Relaxed structures from a DFT study of these cases:
- Ti on Zn's site with added H near the interface of amorphous Al2O3 on amorphous InGaZn4O7
- Ti on Zn's site near the interface of amorphous Al2O3 on amorphous InGaZn4O7

They can include metastable forms and reference structures, such as a clean host or a free molecule. Learned potentials proposed many of the starting structures, and made any amorphous part.

A periodic cell (Al52Ga11HIn11O155TiZn43, charge +3), relaxed in r2SCAN:
274
Lattice="11 0 0 0 11 0 0 0 25.5228" pbc="T T T"
O 2.189 0.308 0.036
Al 3.626 1.346 0.037
Zn 3.569 4.371 0.043
Zn 0.558 1.315 0.202
O 5.528 3.902 0.166
O 8.56 7.74 0.203
Al 10.685 4.573 0.35
Zn 2.304 6.919 0.316
Zn 10.531 7.895 0.405
Zn 5.101 8.648 0.394
Ga 6.655 0.502 0.505
In 7.539 5.815 0.626
O 7.011 9.73 0.608
O 3.215 8.816 0.786
Zn 8.623 2.343 1.385
O 3.004 5.584 1.452
O 6.039 7.197 1.452
O 3.961 1.907 1.69
O 10.42 1.585 1.845
O 6.882 1.391 2.113
O 7.759 4.025 2.062
O 0.865 7.619 2.086
O 10.844 4.489 2.151
In 7.753 8.46 2.151
In 5.706 3.208 2.252
Zn 4.472 6.522 2.367
Zn 1.349 5.727 2.557
Zn 2.348 8.896 2.595
O 8.769 6.666 2.676
Zn 10.672 10.931 2.797
Ga 3.056 0.982 3.014
O 9.529 9.393 3.04
O 1.668 10.708 3.025
Zn 0.347 2.807 3.165
O 4.921 4.897 3.334
Zn 10.476 7.68 3.481
In 8.953 4.83 3.634
O 3.804 7.915 3.607
O 6.96 9.57 3.722
Zn 6.351 0.602 3.807
O 2.174 2.449 3.821
O 4.412 10.991 3.781
O 5.437 2.49 4.407
Zn 5.198 9.039 4.394
O 1.941 5.495 4.45
In 3.447 3.897 4.622
O 10.218 3.417 4.726
Ga 8.673 10.021 4.682
O 10.314 0.189 4.842
Zn 5.791 5.799 4.83
O 1.007 8.446 4.81
Zn 1.141 10.423 5.04
Zn 2.658 7.301 5.069
O 9.965 6.404 5.152
O 7.599 5.021 5.304
O 7.675 0.468 5.368
Zn 4.329 0.661 5.622
O 6.427 7.397 5.639
In 0.378 4.886 5.769
Zn 9.455 1.624 5.906
Ga 8.199 6.888 5.955
O 8.933 8.728 6.021
O 2.472 0.327 6.149
In 6.458 3.259 6.134
O 4.659 4.71 6.08
O 4.951 9.779 6.198
In 10.875 8.065 6.533
O 1.805 3.658 6.705
O 3.349 7.664 6.847
Zn 6.586 10.782 6.837
Zn 1.525 1.726 6.963
O 5.439 1.471 7.059
O 8.233 2.538 7.145
Zn 5.391 8.117 7.209
Zn 2.982 9.642 7.263
O 0.547 6.255 7.497
O 10.734 1.528 7.613
O 0.963 9.418 7.606
O 8.669 6.83 7.873
Zn 4.661 5.148 7.954
O 6.189 3.979 8.192
Zn 2.324 6.869 8.231
O 6.685 9.59 8.365
Zn 4.213 1.248 8.54
Zn 9.698 2.9 8.547
Ga 1.961 3.902 8.549
Zn 0.119 10.852 8.532
Zn 7.306 5.485 8.65
O 5.725 6.738 8.606
Zn 6.961 2.262 8.699
O 2.576 2.198 8.912
Zn 10.23 5.775 8.935
O 3.889 10.345 8.884
In 8.3 8.57 9.036
O 3.129 5.18 9.147
O 8.781 4.514 9.443
O 0.38 4.117 9.459
O 9.583 10.104 9.647
O 5.689 1.377 9.932
O 2.373 7.726 9.911
O 8.55 2.024 10.046
Zn 5.66 10.261 10.001
O 1.224 0.057 10.18
Zn 5.424 7.276 10.38
O 10.376 7.092 10.567
In 2.867 9.663 10.59
Ga 8.586 0.339 10.739
O 7.659 7.275 10.724
In 2.173 1.764 10.982
Ga 8.357 3.627 11.111
Ga 1.148 7.261 11.133
Zn 3.463 5.099 11.192
O 4.764 8.864 11.229
O 7.237 10.232 11.185
Zn 10.935 10.217 11.335
Ga 5.394 2.453 11.379
O 6.558 3.908 11.358
Zn 0.349 4.41 11.421
O 3.711 3.2 11.544
O 3.464 0.315 11.804
Ti 8.965 6.878 11.827
O 9.492 5.008 11.925
O 4.902 6.175 11.941
O 1.141 8.893 11.984
O 0.642 2.649 12.114
O 1.688 5.745 12.072
O 9.694 0.337 12.208
O 8.444 2.633 12.847
Zn 6.346 5.261 12.798
Zn 4.642 7.883 12.966
O 9.302 8.496 12.989
Zn 7.455 9.677 12.956
O 5.64 1.582 13.102
Ga 10.156 1.94 13.123
Al 4.098 0.513 13.408
O 7.965 6.29 13.554
Zn 0.34 8.593 13.692
O 2.913 7.556 13.864
Zn 9.543 5.209 13.98
Al 1.988 6.023 14.032
H 9.206 8.294 13.967
O 6.276 8.353 14.048
Ga 7.094 2.396 14.102
Zn 4.297 3.235 14.071
Zn 1.56 2.658 14.157
O 2.712 4.387 14.202
O 0.169 6.687 14.173
O 3.183 1.644 14.282
O 6.182 4.057 14.33
O 4.219 9.972 14.339
O 0.222 1.193 14.355
O 10.495 3.68 14.395
O 7.172 10.655 14.592
O 1.316 9.685 14.9
Al 7.417 7.349 15
Al 2.894 8.909 15.009
Al 5.756 9.8 15.298
Al 0.358 0.021 15.585
O 7.816 1.891 15.729
O 8.979 7.898 15.656
O 1.75 5.93 15.918
O 9.706 10.403 15.899
Al 8.133 0.183 15.956
O 4.295 5.668 15.994
Al 0.172 6.684 16.02
O 4.583 3.22 16.145
Al 10.756 3.747 16.122
Al 2.934 4.409 16.147
Al 5.854 4.741 16.08
O 1.479 3.216 16.247
O 6.731 6.349 16.2
O 10.034 5.418 16.494
O 5.309 0.131 16.566
O 3.18 8.346 16.624
O 6.417 8.871 16.664
Al 9.684 8.948 16.924
O 7.374 4.137 16.975
O 0.286 8.158 17.014
O 0.811 0.569 17.104
Al 4.82 1.765 17.122
O 9.816 2.888 17.254
Al 3.53 6.458 17.447
Al 7.94 2.504 17.533
Al 1.604 1.988 17.564
Al 8.556 5.298 17.571
O 7.736 0.031 17.694
Al 6.411 7.437 17.807
O 3.269 1.504 17.933
O 3.038 4.702 17.922
Al 1.879 8.603 17.864
Al 6.096 10.242 18
O 6.153 2.319 18.196
O 5.036 6.502 18.441
O 7.807 6.593 18.512
O 2.392 7.14 18.623
O 9.45 9.41 18.626
O 2.209 10.022 18.807
O 1.076 2.943 18.933
O 5.954 8.791 19.047
O 8.768 1.894 19.1
Al 10.187 3.055 19.131
O 9.181 4.57 19.112
Al 8.949 0.134 19.247
Al 3.331 0.311 19.25
O 5.096 0.119 19.328
Al 2.502 4.179 19.505
Al 5.745 3.082 19.723
O 6.468 4.68 20.048
Al 9.977 8.498 20.043
O 3.944 3.098 20.093
O 1.117 5.28 20.081
Al 5.189 5.903 20.105
O 0.71 8.399 20.079
O 10.662 0.238 20.245
Al 8.179 5.613 20.169
Al 2.004 6.938 20.343
Al 1.171 10.129 20.408
O 9.302 6.997 20.46
O 7.746 10.774 20.541
O 3.556 5.565 20.635
Al 5.026 8.629 20.566
O 2.438 0.405 20.775
Al 6.107 0.334 20.893
O 10.52 3.01 20.959
O 3.29 8.326 20.961
O 5.907 2.062 21.149
O 5.855 7.148 21.182
Al 0.56 4.344 21.437
O 9.525 9.176 21.638
Al 10.739 1.405 21.676
O 5.289 9.96 21.664
Al 4.252 2.623 21.845
O 2.183 3.75 22.05
O 8.379 5.537 22.032
O 1.819 6.637 22.145
Al 9.023 7.291 22.195
Al 8.397 10.459 22.225
O 0.952 10.043 22.336
O 9.226 1.102 22.514
Al 3.281 5.33 22.517
Al 2.35 0.302 22.569
Al 2.958 8.072 22.745
O 3.962 1.131 22.76
O 4.713 4.082 22.803
O 1.065 1.591 22.942
O 6.828 0.313 22.977
O 10.79 4.796 22.983
O 7.628 7.934 23.012
Al 5.967 7.224 23.085
O 4.202 6.835 23.152
Al 8.959 4.564 23.346
O 10.426 7.485 23.29
O 7.552 3.37 23.395
Al 10.616 9.306 23.371
Al 5.064 10.554 23.392
Al 7.896 1.648 23.539
O 3.249 9.843 23.497
Al 0.809 6.348 23.663
Al 1.641 3.248 23.777
O 8.96 9.934 23.899
Al 6.039 4.21 23.985
O 2.285 5.089 24.1
O 5.76 8.867 24.112
O 6.525 5.877 24.2
O 1.929 7.864 24.23
Al 7.702 8.878 24.569
O 3.032 2.725 24.741
Al 2.123 9.564 25.024
O 5.056 0.409 25.09
O 0.404 3.148 25.125
O 9.071 4.722 25.136
O 0.298 9.551 25.085
O 8.025 1.472 25.27
O 0.354 6.137 25.44

A periodic cell (Al52Ga11HIn11O155TiZn43, charge +3), relaxed in r2SCAN:
274
Lattice="11 0 0 0 11 0 0 0 25.5228" pbc="T T T"
O 2.195 0.309 0.037
Al 3.631 1.347 0.028
Zn 3.582 4.354 0.054
Zn 0.562 1.319 0.187
O 5.535 3.897 0.161
Zn 2.371 6.868 0.224
O 8.57 7.748 0.21
Al 10.691 4.584 0.345
Zn 10.547 7.898 0.421
Zn 5.101 8.655 0.383
Ga 6.661 0.506 0.503
In 7.549 5.828 0.627
O 7.014 9.734 0.605
O 3.211 8.798 0.774
Zn 8.623 2.347 1.378
O 3.003 5.588 1.448
O 6.029 7.207 1.447
O 3.958 1.913 1.682
O 10.42 1.587 1.833
O 7.763 4.026 2.05
O 6.884 1.388 2.111
O 10.841 4.497 2.147
O 0.823 7.632 2.114
In 5.717 3.216 2.244
In 7.736 8.466 2.152
Zn 4.461 6.541 2.366
Zn 1.343 5.752 2.535
Zn 2.326 8.886 2.567
O 8.73 6.66 2.682
Zn 10.631 10.928 2.774
Ga 3.035 0.986 2.988
O 1.645 10.707 2.999
O 9.504 9.388 3.055
Zn 0.335 2.812 3.157
O 4.911 4.911 3.318
Zn 10.444 7.673 3.499
In 8.94 4.824 3.632
O 3.773 7.923 3.61
O 6.933 9.584 3.717
O 4.377 0.011 3.796
Zn 6.315 0.635 3.818
O 2.161 2.441 3.818
O 5.469 2.523 4.367
O 1.936 5.497 4.439
Zn 5.179 9.04 4.381
In 3.445 3.894 4.594
O 10.205 3.417 4.72
Ga 8.635 10.021 4.688
O 10.277 0.193 4.83
Zn 5.779 5.792 4.818
O 0.985 8.46 4.85
Zn 1.106 10.431 4.979
O 9.95 6.412 5.148
Zn 2.636 7.307 5.081
O 7.587 5.018 5.303
O 7.644 0.472 5.376
Zn 4.225 0.6 5.644
O 6.403 7.394 5.631
In 0.377 4.879 5.747
Zn 9.42 1.597 5.925
Ga 8.174 6.871 5.942
O 8.896 8.733 6.042
In 6.43 3.25 6.139
O 4.638 4.709 6.068
O 2.379 0.248 6.194
O 4.913 9.759 6.189
In 10.842 8.063 6.549
O 1.771 3.613 6.695
Zn 6.519 10.816 6.822
O 3.298 7.649 6.878
O 5.346 1.485 7.005
Zn 1.476 1.69 7
O 8.211 2.527 7.159
Zn 5.325 8.107 7.184
Zn 2.904 9.609 7.322
O 0.534 6.229 7.48
O 10.694 1.43 7.649
O 0.921 9.262 7.807
Zn 4.637 5.168 7.937
O 8.646 6.813 7.853
O 6.163 3.986 8.189
Zn 2.258 6.896 8.29
O 6.603 9.672 8.375
Zn 4.197 1.25 8.54
Ga 1.958 3.888 8.529
Zn 9.704 2.843 8.565
O 5.707 6.76 8.591
Zn 0.094 10.785 8.621
Zn 6.978 2.299 8.736
Zn 7.276 5.487 8.674
O 2.542 2.177 8.917
Zn 10.207 5.702 8.857
In 8.176 8.577 8.935
O 3.837 10.356 8.902
O 3.107 5.175 9.138
O 0.362 4.081 9.424
O 8.765 4.495 9.425
O 9.558 9.979 9.693
O 5.672 1.408 9.909
O 2.428 7.698 10.001
O 8.57 2.006 10.067
H 10.484 8.066 10.088
Zn 5.634 10.303 10.057
O 1.184 0.037 10.275
Zn 5.41 7.307 10.37
O 10.495 7.157 10.452
O 7.64 7.298 10.647
In 2.858 9.668 10.628
Ga 8.597 0.298 10.745
In 2.185 1.765 10.996
Ga 8.39 3.652 11.117
Zn 3.498 5.092 11.179
O 4.762 8.877 11.25
O 6.579 3.918 11.34
Ga 1.282 7.26 11.308
O 7.181 10.322 11.251
Ga 5.412 2.462 11.381
Zn 0.374 4.388 11.38
O 3.724 3.201 11.536
Zn 10.979 10.277 11.57
O 3.497 0.328 11.8
O 9.576 5.099 11.855
O 4.924 6.18 11.924
Ti 8.861 6.955 11.884
O 0.649 2.649 12.113
O 1.709 5.679 12.102
O 1.122 8.872 12.114
O 9.649 0.378 12.258
O 9.293 8.513 12.692
Zn 6.339 5.25 12.801
O 8.468 2.72 12.857
Zn 4.702 7.881 12.991
Zn 7.585 9.658 12.978
O 5.659 1.604 13.102
Ga 10.165 1.99 13.16
Al 4.136 0.5 13.408
O 7.99 6.279 13.529
O 2.951 7.506 13.833
Zn 10.964 8.578 13.773
Zn 9.657 5.222 13.899
Ga 7.112 2.414 14.102
Zn 4.311 3.224 14.094
Al 1.999 6.009 14.076
O 6.345 8.339 14.063
Zn 1.587 2.629 14.189
O 2.719 4.368 14.232
O 0.168 6.642 14.173
O 0.258 1.151 14.317
O 3.212 1.619 14.29
O 6.191 4.067 14.334
O 4.222 9.94 14.317
O 10.498 3.643 14.406
O 7.178 10.659 14.587
Al 2.842 8.881 14.944
O 1.223 9.591 14.851
Al 7.544 7.365 15
Al 5.772 9.772 15.285
Al 0.361 10.981 15.557
O 7.832 1.894 15.719
O 9.103 7.804 15.759
O 1.743 5.948 15.937
O 9.701 10.386 15.9
Al 8.132 0.181 15.956
O 4.31 5.672 15.992
Al 0.13 6.702 16.036
Al 10.758 3.732 16.139
Al 5.878 4.761 16.078
O 4.593 3.222 16.15
Al 2.943 4.405 16.159
O 6.786 6.361 16.177
O 1.486 3.206 16.255
O 10.058 5.379 16.52
O 5.32 0.123 16.558
O 3.182 8.368 16.577
O 6.482 8.889 16.665
O 7.384 4.133 16.98
Al 9.725 8.95 16.963
O 0.855 0.532 17.062
Al 4.827 1.759 17.116
O 0.322 8.164 17.061
O 9.831 2.839 17.26
Al 3.542 6.463 17.437
Al 7.946 2.492 17.541
Al 1.607 1.965 17.561
Al 8.558 5.309 17.562
O 7.749 0.068 17.702
Al 6.436 7.445 17.794
Al 1.92 8.624 17.841
O 3.278 1.505 17.935
O 3.049 4.711 17.925
Al 6.114 10.252 17.996
O 6.156 2.317 18.195
O 5.059 6.501 18.42
O 7.812 6.593 18.522
O 2.436 7.172 18.624
O 9.459 9.43 18.649
O 2.226 10.028 18.816
O 1.084 2.93 18.93
O 5.954 8.797 19.036
O 8.764 1.91 19.132
Al 10.193 3.057 19.135
O 9.193 4.573 19.104
O 5.11 0.125 19.33
Al 8.958 0.15 19.261
Al 3.346 0.318 19.257
Al 2.51 4.175 19.499
Al 5.753 3.087 19.72
O 6.475 4.683 20.047
O 3.949 3.099 20.097
O 1.132 5.285 20.068
Al 5.202 5.913 20.091
O 0.724 8.403 20.106
Al 9.993 8.505 20.054
O 10.677 0.25 20.249
Al 8.191 5.617 20.161
Al 2.019 6.948 20.333
Al 1.186 10.133 20.413
O 9.315 7.002 20.46
O 7.754 10.777 20.548
O 3.572 5.573 20.631
Al 5.034 8.638 20.56
O 2.451 0.411 20.782
Al 6.116 0.341 20.893
O 10.534 3.023 20.963
O 3.3 8.337 20.962
O 5.917 2.069 21.15
O 5.861 7.157 21.178
Al 0.57 4.362 21.432
O 9.532 9.184 21.645
Al 10.75 1.417 21.678
O 5.297 9.967 21.662
Al 4.267 2.628 21.846
O 8.383 5.543 22.028
O 2.188 3.767 22.056
O 1.827 6.635 22.138
Al 9.025 7.297 22.191
Al 8.404 10.467 22.23
O 0.959 10.055 22.346
O 9.235 1.111 22.516
Al 3.29 5.339 22.512
Al 2.359 0.31 22.574
Al 2.963 8.083 22.735
O 3.972 1.139 22.767
O 4.719 4.088 22.805
O 1.073 1.601 22.947
O 6.834 0.321 22.978
O 10.798 4.809 22.98
O 7.634 7.938 23.014
Al 5.972 7.232 23.081
O 4.206 6.847 23.157
Al 8.965 4.573 23.342
O 10.425 7.492 23.29
O 7.56 3.379 23.395
Al 10.619 9.312 23.374
Al 5.072 10.559 23.389
Al 7.902 1.657 23.535
O 3.258 9.85 23.498
Al 0.803 6.358 23.65
Al 1.645 3.258 23.775
O 8.965 9.942 23.903
Al 6.047 4.218 23.983
O 2.302 5.107 24.108
O 5.767 8.874 24.108
O 6.527 5.886 24.204
O 1.922 7.879 24.209
Al 7.711 8.882 24.57
O 3.032 2.728 24.738
Al 2.124 9.565 25.02
O 5.061 0.408 25.092
O 0.409 3.158 25.122
O 9.079 4.736 25.13
O 0.3 9.557 25.091
O 8.028 1.477 25.266
O 0.37 6.146 25.438

A periodic cell (Al52Ga11HIn11O155TiZn43, charge +3), relaxed in r2SCAN:
274
Lattice="11 0 0 0 11 0 0 0 25.5228" pbc="T T T"
O 2.191 0.305 0.036
Al 3.628 1.341 0.044
Zn 3.585 4.374 0.04
Zn 0.561 1.318 0.181
O 5.537 3.899 0.159
O 8.566 7.739 0.203
Al 10.686 4.579 0.344
Zn 2.332 6.898 0.271
Zn 10.54 7.895 0.401
Zn 5.106 8.648 0.38
Ga 6.66 0.498 0.506
In 7.54 5.817 0.618
O 7.013 9.726 0.601
O 3.219 8.807 0.776
Zn 8.626 2.329 1.386
O 3.002 5.59 1.445
O 6.034 7.199 1.449
O 3.97 1.877 1.705
O 10.427 1.576 1.834
O 7.766 4.018 2.044
O 6.887 1.374 2.117
O 10.843 4.483 2.148
O 0.858 7.617 2.1
In 7.75 8.459 2.143
In 5.719 3.201 2.236
Zn 4.462 6.535 2.364
Zn 1.349 5.726 2.543
Zn 2.352 8.886 2.573
O 8.746 6.655 2.68
Zn 10.657 10.916 2.771
Ga 3.061 0.965 3.031
O 9.525 9.379 3.042
O 1.666 10.693 3.019
Zn 0.345 2.792 3.158
O 4.888 4.885 3.298
Zn 10.46 7.663 3.475
In 8.956 4.809 3.617
O 3.797 7.921 3.62
O 6.961 9.588 3.703
Zn 6.317 0.637 3.839
O 2.164 2.419 3.838
O 4.39 10.987 3.858
O 5.487 2.523 4.362
O 1.933 5.473 4.444
Zn 5.242 8.999 4.402
In 3.448 3.87 4.61
O 10.209 3.397 4.718
Ga 8.651 10.02 4.675
O 10.292 0.184 4.825
Zn 5.795 5.735 4.774
O 0.967 8.438 4.839
Zn 2.614 7.294 5.044
Zn 1.103 10.405 4.995
O 9.954 6.394 5.137
O 7.599 4.994 5.29
O 7.668 0.474 5.373
O 6.393 7.357 5.56
Zn 4.25 0.477 5.727
In 0.375 4.851 5.758
Zn 9.427 1.599 5.913
Ga 8.168 6.855 5.902
O 8.88 8.724 6.035
In 6.436 3.225 6.133
O 4.647 4.703 6.068
O 2.384 0.194 6.229
O 5.075 9.707 6.243
In 10.827 8.015 6.536
O 1.785 3.59 6.697
O 3.236 7.681 6.851
Zn 6.614 10.806 6.877
O 5.364 1.456 7.028
Zn 1.483 1.667 6.993
Zn 5.239 7.983 7.097
O 8.206 2.517 7.156
Zn 2.778 9.576 7.416
O 0.532 6.197 7.477
O 10.688 1.459 7.636
O 8.642 6.797 7.806
O 0.808 9.296 7.781
Zn 4.637 5.11 7.953
O 6.167 3.961 8.191
Zn 2.269 6.829 8.268
Zn 4.185 1.224 8.543
Zn 9.691 2.883 8.547
Ga 1.945 3.855 8.54
O 5.702 6.76 8.547
Zn 7.286 5.477 8.618
O 6.875 9.938 8.576
Zn 0.048 10.826 8.631
Zn 6.956 2.25 8.717
O 2.537 2.147 8.921
Zn 10.233 5.731 8.931
In 8.315 8.564 8.879
O 3.819 10.323 8.905
O 3.105 5.147 9.128
O 0.357 4.049 9.437
O 8.756 4.51 9.412
O 9.497 10.065 9.779
O 5.649 1.398 9.937
O 2.418 7.685 9.95
Zn 5.603 10.287 10.012
O 8.539 2.036 10.056
O 1.168 0.013 10.256
Zn 5.472 7.297 10.354
O 10.411 7.04 10.47
O 7.638 7.379 10.614
In 2.839 9.63 10.661
Ga 8.61 0.378 10.783
In 2.143 1.737 10.998
Ga 8.37 3.659 11.113
Ga 1.137 7.251 11.147
Zn 3.459 5.14 11.204
O 4.815 8.896 11.212
O 6.563 3.939 11.341
Ga 5.364 2.526 11.354
Zn 0.356 4.403 11.399
Zn 10.884 10.113 11.424
O 3.679 3.223 11.53
O 7.081 10.622 11.579
Ti 8.961 6.961 11.737
O 3.468 0.31 11.804
O 9.521 5.014 11.88
O 4.94 6.198 11.909
H 6.616 0.327 12.096
O 0.645 2.654 12.127
O 1.69 5.728 12.067
O 1.155 8.84 12.055
O 9.691 0.337 12.266
O 9.364 8.517 12.65
O 8.437 2.625 12.828
Zn 6.386 5.295 12.793
O 5.704 1.524 13.022
Zn 4.733 7.899 12.975
Zn 7.823 9.583 13.149
Ga 10.164 1.97 13.161
Al 4.123 0.508 13.4
O 8.013 6.306 13.496
Zn 0.063 8.575 13.72
O 2.988 7.526 13.837
Zn 9.633 5.239 13.888
Al 1.993 6.048 14.034
Ga 7.109 2.411 14.103
Zn 4.302 3.287 14.097
O 6.376 8.359 14.066
Zn 1.585 2.65 14.168
O 2.698 4.399 14.212
O 0.17 6.652 14.164
O 0.264 1.179 14.346
O 3.244 1.674 14.26
O 6.176 4.058 14.307
O 4.241 9.958 14.317
O 10.45 3.645 14.397
O 7.207 10.681 14.603
O 1.256 9.611 14.84
Al 7.558 7.332 14.975
Al 2.87 8.889 14.952
Al 5.791 9.788 15.283
Al 0.371 10.983 15.558
O 7.818 1.911 15.733
O 9.09 7.809 15.762
O 1.75 5.979 15.922
O 9.706 10.396 15.904
Al 8.145 0.206 15.984
O 4.306 5.683 15.982
Al 0.131 6.713 16.023
O 4.6 3.24 16.149
Al 10.74 3.733 16.122
Al 2.916 4.443 16.145
Al 5.869 4.766 16.08
O 1.476 3.224 16.238
O 6.774 6.367 16.163
O 10.066 5.388 16.52
O 5.33 0.145 16.551
O 3.193 8.38 16.588
O 6.465 8.905 16.675
O 7.384 4.151 16.976
O 0.324 8.178 17.048
Al 9.722 8.954 16.96
O 0.868 0.538 17.061
Al 4.833 1.777 17.114
O 9.826 2.846 17.259
Al 3.542 6.482 17.429
Al 1.609 1.982 17.546
Al 7.942 2.516 17.551
Al 8.566 5.321 17.559
O 7.748 0.071 17.717
Al 6.434 7.455 17.788
Al 1.917 8.632 17.842
O 3.279 1.518 17.926
O 3.038 4.728 17.913
Al 6.106 10.258 17.996
O 6.158 2.334 18.2
O 5.06 6.506 18.413
O 7.812 6.601 18.514
O 2.434 7.18 18.624
O 9.461 9.435 18.648
O 2.225 10.035 18.819
O 1.085 2.94 18.919
O 5.951 8.804 19.041
O 8.765 1.918 19.134
Al 10.196 3.062 19.132
O 9.192 4.579 19.101
O 5.105 0.136 19.325
Al 8.955 0.156 19.264
Al 3.341 0.333 19.252
Al 2.508 4.184 19.486
Al 5.748 3.096 19.726
O 6.474 4.691 20.048
O 3.943 3.107 20.088
O 1.134 5.286 20.072
Al 5.202 5.922 20.085
O 0.723 8.407 20.106
Al 9.992 8.511 20.053
Al 8.189 5.622 20.158
O 10.675 0.252 20.251
Al 2.02 6.952 20.334
Al 1.187 10.137 20.412
O 9.31 7.009 20.457
O 3.573 5.579 20.628
Al 5.031 8.646 20.563
O 7.751 10.784 20.552
O 2.449 0.421 20.782
Al 6.111 0.348 20.888
O 10.54 3.022 20.959
O 3.298 8.341 20.966
O 5.904 2.073 21.152
O 5.859 7.163 21.177
Al 0.58 4.356 21.433
O 9.533 9.188 21.647
Al 10.75 1.417 21.68
O 5.292 9.977 21.661
Al 4.245 2.633 21.843
O 8.389 5.542 22.025
O 2.199 3.755 22.055
O 1.829 6.636 22.139
Al 9.028 7.295 22.191
Al 8.402 10.469 22.231
O 0.959 10.058 22.345
O 9.236 1.112 22.52
Al 3.292 5.34 22.509
Al 2.357 0.312 22.575
Al 2.965 8.081 22.74
O 3.964 1.145 22.772
O 4.716 4.088 22.804
O 6.833 0.322 22.983
O 1.072 1.602 22.952
O 10.803 4.805 22.978
O 7.636 7.935 23.011
Al 5.972 7.231 23.076
O 4.208 6.845 23.154
Al 8.97 4.569 23.337
O 10.43 7.491 23.289
O 7.562 3.377 23.392
Al 10.618 9.313 23.368
Al 5.07 10.565 23.39
Al 7.902 1.656 23.54
O 3.257 9.85 23.498
Al 0.81 6.353 23.652
Al 1.65 3.256 23.781
O 8.964 9.941 23.904
Al 6.047 4.214 23.976
O 2.299 5.099 24.103
O 5.767 8.872 24.103
O 6.525 5.883 24.197
O 1.927 7.873 24.217
Al 7.708 8.879 24.565
O 3.029 2.728 24.763
Al 2.126 9.565 25.018
O 5.059 0.407 25.094
O 0.404 3.155 25.121
O 9.078 4.734 25.125
O 0.3 9.552 25.088
O 8.025 1.474 25.27
O 0.363 6.141 25.438
